Relaxed structures: I4/mmm Ba2HfS4(001) on I4/mcm Ba3SiO5(001)

2 cells of Ba2HfS4(001) on 1 of Ba3SiO5(001), with [110] along [100]; the film is strained by +4.2% and +4.2% in the plane and −2.0% along its normal. The learned potential PET-MAD placed the film on the substrate, for up to three pairs of terminations. DFT then relaxed up to 6 Å on each side of the interface, with the rest of the substrate held and the rest of the film rigid, and the same atoms of each slab alone.

The interface (36 Ba, 6 Hf, 40 O, 24 S and 8 Si atoms), relaxed in r2SCAN+rVV10:
114
Lattice="7.2517 0 0 0 7.2517 0 0 0 60.48" pbc="T T F"
Ba 6.087 1.927 7.623
Ba 1.157 5.317 7.619
O 7.238 7.24 7.559
O 0.989 2.771 9.235
O 6.267 4.454 9.219
O 4.512 1.065 9.327
O 2.743 6.19 9.313
Si 0.001 3.621 10.22
Si 3.626 7.249 10.198
Ba 0.002 0.002 10.343
Ba 3.626 3.628 10.292
O 2.65 0.859 11.23
O 6.375 2.658 11.231
O 0.876 4.599 11.219
O 4.601 6.378 11.224
O 0 0 13.033
Ba 4.944 1.318 13.033
Ba 1.318 2.308 13.033
O 3.626 3.626 13.033
Ba 5.934 4.944 13.033
Ba 2.308 5.934 13.033
O 2.697 0.929 14.859
O 6.323 2.697 14.859
O 0.929 4.555 14.859
O 4.555 6.323 14.859
Ba 0 0 15.843
Si 3.626 0 15.843
Si 0 3.626 15.843
Ba 3.626 3.626 15.843
O 4.555 0.929 16.827
O 0.929 2.697 16.827
O 6.323 4.555 16.827
O 2.697 6.323 16.827
O 0 0 18.653
Ba 2.308 1.318 18.653
Ba 5.934 2.308 18.653
O 3.626 3.626 18.653
Ba 1.318 4.944 18.653
Ba 4.944 5.934 18.653
O 4.555 0.929 20.48
O 0.929 2.697 20.48
O 6.323 4.555 20.48
O 2.697 6.323 20.48
Ba 0 0 21.463
Si 3.626 0 21.463
Si 0 3.626 21.463
Ba 3.626 3.626 21.463
O 2.697 0.929 22.447
O 6.323 2.697 22.447
O 0.929 4.555 22.447
O 4.555 6.323 22.447
Ba 4.938 1.304 24.288
Ba 1.291 2.333 24.283
O 3.648 3.611 24.306
Ba 5.954 4.943 24.314
Ba 2.317 5.946 24.279
O 7.228 0.008 24.36
O 2.67 0.913 26.019
O 6.338 2.775 26.079
O 0.996 4.548 26.053
O 4.445 6.263 26.159
Ba 3.674 3.567 26.92
Ba 0.008 0.043 27.023
Si 3.56 0.04 27.096
Si 0.051 3.672 27.101
O 1.01 2.655 27.95
O 4.519 1.018 27.981
O 6.379 4.704 27.962
O 2.607 6.496 28.169
Ba 4.716 5.617 29.641
Ba 2.43 1.739 29.781
O 3.887 3.52 30.471
S 0.707 2.775 32.497
S 4.117 6.973 32.462
Ba 4.338 3.085 32.781
Ba 0.805 6.833 33.06
S 6.153 4.939 34.883
Hf 0.704 3.084 34.971
S 2.504 4.904 34.963
Hf 4.327 6.749 35.007
S 2.498 1.273 35.142
S 6.137 1.252 35.073
Ba 4.3 3.08 37.154
Ba 0.674 6.706 37.154
S 0.671 3.081 37.521
S 4.296 6.707 37.521
S 4.298 3.078 40.203
S 0.672 6.704 40.203
Ba 0.671 3.08 40.57
Ba 4.297 6.706 40.57
S 2.484 1.268 42.717
S 6.108 1.265 42.719
Hf 4.298 3.081 42.718
S 2.482 4.89 42.719
S 6.11 4.894 42.717
Hf 0.672 6.707 42.718
Ba 0.674 3.08 44.867
Ba 4.3 6.706 44.867
S 4.296 3.081 45.233
S 0.671 6.707 45.233
S 0.672 3.078 47.915
S 4.298 6.704 47.915
Ba 4.297 3.08 48.282
Ba 0.671 6.706 48.282
S 2.489 1.267 50.435
S 6.114 1.265 50.434
S 2.489 4.891 50.434
S 6.115 4.893 50.435
Hf 0.679 3.082 50.476
Hf 4.305 6.708 50.476
Ba 4.315 3.079 52.474
Ba 0.689 6.705 52.474
S 0.659 3.074 52.948
S 4.285 6.7 52.948

The strained slab of I4/mmm Ba2HfS4(001) alone (12 Ba, 6 Hf and 24 S atoms), relaxed in r2SCAN+rVV10:
42
Lattice="7.2517 0 0 0 7.2517 0 0 0 33.6" pbc="T T F"
S 0.873 3.327 6.573
S 4.08 6.535 6.573
Ba 4.112 3.294 7.008
Ba 0.843 6.566 7.007
S 6.103 1.304 8.921
Hf 0.656 3.111 9.047
Hf 4.296 6.751 9.046
S 2.477 1.305 9.07
S 6.103 4.932 9.069
S 2.477 4.93 9.243
Ba 4.292 3.118 11.228
Ba 0.666 6.744 11.228
S 0.663 3.119 11.595
S 4.289 6.745 11.595
S 4.291 3.116 14.277
S 0.665 6.742 14.277
Ba 0.664 3.118 14.644
Ba 4.29 6.744 14.644
S 2.477 1.307 16.791
S 6.1 1.303 16.793
Hf 4.29 3.119 16.792
S 2.474 4.929 16.793
S 6.102 4.933 16.791
Hf 0.664 6.745 16.792
Ba 0.666 3.118 18.941
Ba 4.292 6.744 18.941
S 4.289 3.119 19.307
S 0.663 6.745 19.307
S 0.665 3.116 21.989
S 4.291 6.742 21.989
Ba 4.29 3.118 22.356
Ba 0.664 6.744 22.356
S 2.481 1.306 24.51
S 6.107 1.303 24.508
Hf 0.671 3.12 24.55
S 2.481 4.929 24.508
S 6.107 4.931 24.51
Hf 4.297 6.746 24.55
Ba 4.307 3.117 26.548
Ba 0.681 6.743 26.548
S 0.651 3.112 27.022
S 4.277 6.738 27.022
